Relaxed structures from a DFT study of CHCHCH adsorbed on Ni/Si-terminated NiSi(111)

They can include metastable forms and reference structures, such as a clean host or a free molecule. Learned potentials proposed many of the starting structures, and made any amorphous part.

A slab (C3H3Ni42Si48), relaxed in rev-vdW-DF2 with the first 51 atoms held:
96
Lattice="12.2077 0 0 -3.6401 9.4845 0 0 0 25" pbc="T T F"
Si 10.925 0.632 6
Si 5.643 3.794 6
Si 0.36 6.955 6
Ni 10.224 2.833 6.214
Ni 4.942 5.995 6.214
Ni -0.341 9.156 6.214
Si 5.426 0.475 6.349
Si 0.144 3.637 6.349
Si 7.069 6.798 6.349
Si 1.746 1.488 6.425
Si 8.671 4.65 6.425
Si 3.389 7.811 6.425
Ni 3.874 2.291 6.56
Ni -1.409 5.453 6.56
Ni 5.516 8.614 6.56
Si 8.455 1.331 6.774
Si 3.172 4.492 6.774
Si -2.11 7.654 6.774
Ni 6.365 2.25 7.511
Ni 1.083 5.412 7.511
Ni 8.008 8.573 7.511
Ni -0.119 1.743 7.78
Ni 6.806 4.905 7.78
Ni 1.523 8.066 7.78
Si 9.998 2.662 8.517
Si 4.716 5.824 8.517
Si -0.567 8.985 8.517
Ni 2.372 1.702 8.731
Ni 9.297 4.863 8.731
Ni 4.015 8.025 8.731
Si 6.102 0.357 8.942
Si 4.499 2.505 8.866
Si 0.82 3.518 8.942
Si -0.783 5.667 8.866
Si 7.745 6.68 8.942
Si 6.142 8.828 8.866
Ni 8.229 1.16 9.077
Ni 2.947 4.321 9.077
Ni -2.336 7.483 9.077
Si 0.603 0.2 9.291
Si 7.528 3.361 9.291
Si 2.246 6.522 9.291
Ni 10.721 1.119 10.028
Ni 5.438 4.28 10.028
Ni 0.156 7.441 10.028
Ni 4.236 0.612 10.296
Ni -1.046 3.773 10.296
Ni 5.879 6.934 10.296
Si 2.147 1.531 11.033
Si 9.072 4.692 11.033
Si 3.789 7.854 11.033
Ni 6.727 0.575 11.233
Ni 1.438 3.706 11.23
Ni 8.367 6.88 11.211
Si 8.867 1.351 11.415
Si 3.572 4.506 11.411
Si -1.709 7.666 11.442
Si 5.172 2.378 11.466
Si -0.119 5.522 11.499
Si 6.816 8.689 11.477
Ni 0.396 0.004 11.594
Ni 7.305 3.168 11.576
Ni 2.022 6.328 11.578
Si 1.356 8.552 11.737
Si -0.338 2.229 11.791
Si 6.616 5.391 11.792
Ni 4.489 6.291 12.536
Ni 9.753 3.147 12.555
Ni -0.794 9.45 12.574
Ni 3.274 2.613 12.834
Ni 4.919 8.95 12.839
Ni -1.997 5.799 12.889
Si 6.529 0.291 13.631
Si 1.248 3.421 13.637
Si 8.174 6.602 13.61
Ni 5.708 2.514 13.69
Ni 0.446 5.665 13.739
Ni 7.363 8.871 13.682
Si 7.837 3.224 13.937
Si 2.592 6.291 13.949
Ni 1.227 8.128 13.88
Si 0.923 0.191 13.983
Si 9.464 1.24 14.038
Ni -0.559 1.906 13.984
Si 4.217 4.373 14.015
Ni 6.407 5.029 13.978
Si -0.974 7.525 14.062
Si 4.152 0.917 14.244
Si 5.848 7.251 14.214
Si -1.111 4.1 14.255
C -1.923 8.578 15.392
H -2.715 8.032 15.922
C 3.637 0.646 16.003
C -1.052 9.331 16.325
H 4.194 1.126 16.814
H -1.313 9.212 17.384

A slab (C3H3Ni42Si48), relaxed in rev-vdW-DF2 with the first 51 atoms held:
96
Lattice="12.2077 0 0 -3.6401 9.4845 0 0 0 25" pbc="T T F"
Si 10.925 0.632 6
Si 5.643 3.794 6
Si 0.36 6.955 6
Ni 10.224 2.833 6.214
Ni 4.942 5.995 6.214
Ni -0.341 9.156 6.214
Si 5.426 0.475 6.349
Si 0.144 3.637 6.349
Si 7.069 6.798 6.349
Si 1.746 1.488 6.425
Si 8.671 4.65 6.425
Si 3.389 7.811 6.425
Ni 3.874 2.291 6.56
Ni -1.409 5.453 6.56
Ni 5.516 8.614 6.56
Si 8.455 1.331 6.774
Si 3.172 4.492 6.774
Si -2.11 7.654 6.774
Ni 6.365 2.25 7.511
Ni 1.083 5.412 7.511
Ni 8.008 8.573 7.511
Ni -0.119 1.743 7.78
Ni 6.806 4.905 7.78
Ni 1.523 8.066 7.78
Si 9.998 2.662 8.517
Si 4.716 5.824 8.517
Si -0.567 8.985 8.517
Ni 2.372 1.702 8.731
Ni 9.297 4.863 8.731
Ni 4.015 8.025 8.731
Si 6.102 0.357 8.942
Si 4.499 2.505 8.866
Si 0.82 3.518 8.942
Si -0.783 5.667 8.866
Si 7.745 6.68 8.942
Si 6.142 8.828 8.866
Ni 8.229 1.16 9.077
Ni 2.947 4.321 9.077
Ni -2.336 7.483 9.077
Si 0.603 0.2 9.291
Si 7.528 3.361 9.291
Si 2.246 6.522 9.291
Ni 10.721 1.119 10.028
Ni 5.438 4.28 10.028
Ni 0.156 7.441 10.028
Ni 4.236 0.612 10.296
Ni -1.046 3.773 10.296
Ni 5.879 6.934 10.296
Si 2.147 1.531 11.033
Si 9.072 4.692 11.033
Si 3.789 7.854 11.033
Ni 1.442 3.721 11.219
Ni 6.712 0.576 11.347
Ni 8.364 6.881 11.276
Si 8.869 1.347 11.436
Si 3.581 4.518 11.42
Si -1.688 7.66 11.434
Si 6.88 8.704 11.372
Si 5.156 2.385 11.464
Ni 7.318 3.144 11.53
Si -0.114 5.526 11.521
Ni 0.422 0.01 11.576
Ni 2.028 6.331 11.583
Si -0.315 2.231 11.801
Si 6.602 5.36 11.782
Si 1.315 8.53 11.795
Ni 4.463 6.307 12.585
Ni 5.001 8.855 12.643
Ni -0.769 9.481 12.561
Ni 9.731 3.107 12.673
Ni 3.275 2.637 12.855
Ni -2.017 5.779 12.889
Ni 5.787 2.618 13.646
Si 1.252 3.467 13.618
Ni 7.412 8.833 13.586
Si 8.133 6.597 13.668
Si 6.662 0.293 13.816
Si 7.85 3.634 13.781
Ni 0.437 5.723 13.751
Si 0.945 0.079 13.938
Si 9.541 1.057 14.032
Ni -0.518 1.873 13.996
Si 4.153 4.428 14.029
Ni 6.288 5.161 13.982
Si 2.57 6.469 13.959
Si -1.06 7.592 14.043
Ni 1.153 8.247 14.01
Si 4.29 0.979 14.168
Si -1.069 4.092 14.301
Si 5.751 7.384 14.278
C 8.033 0.703 15.23
H 7.679 1.601 15.756
C 5.121 7.853 15.96
C 4.596 9.081 16.195
H 5.185 7.15 16.797
H 4.249 9.309 17.211
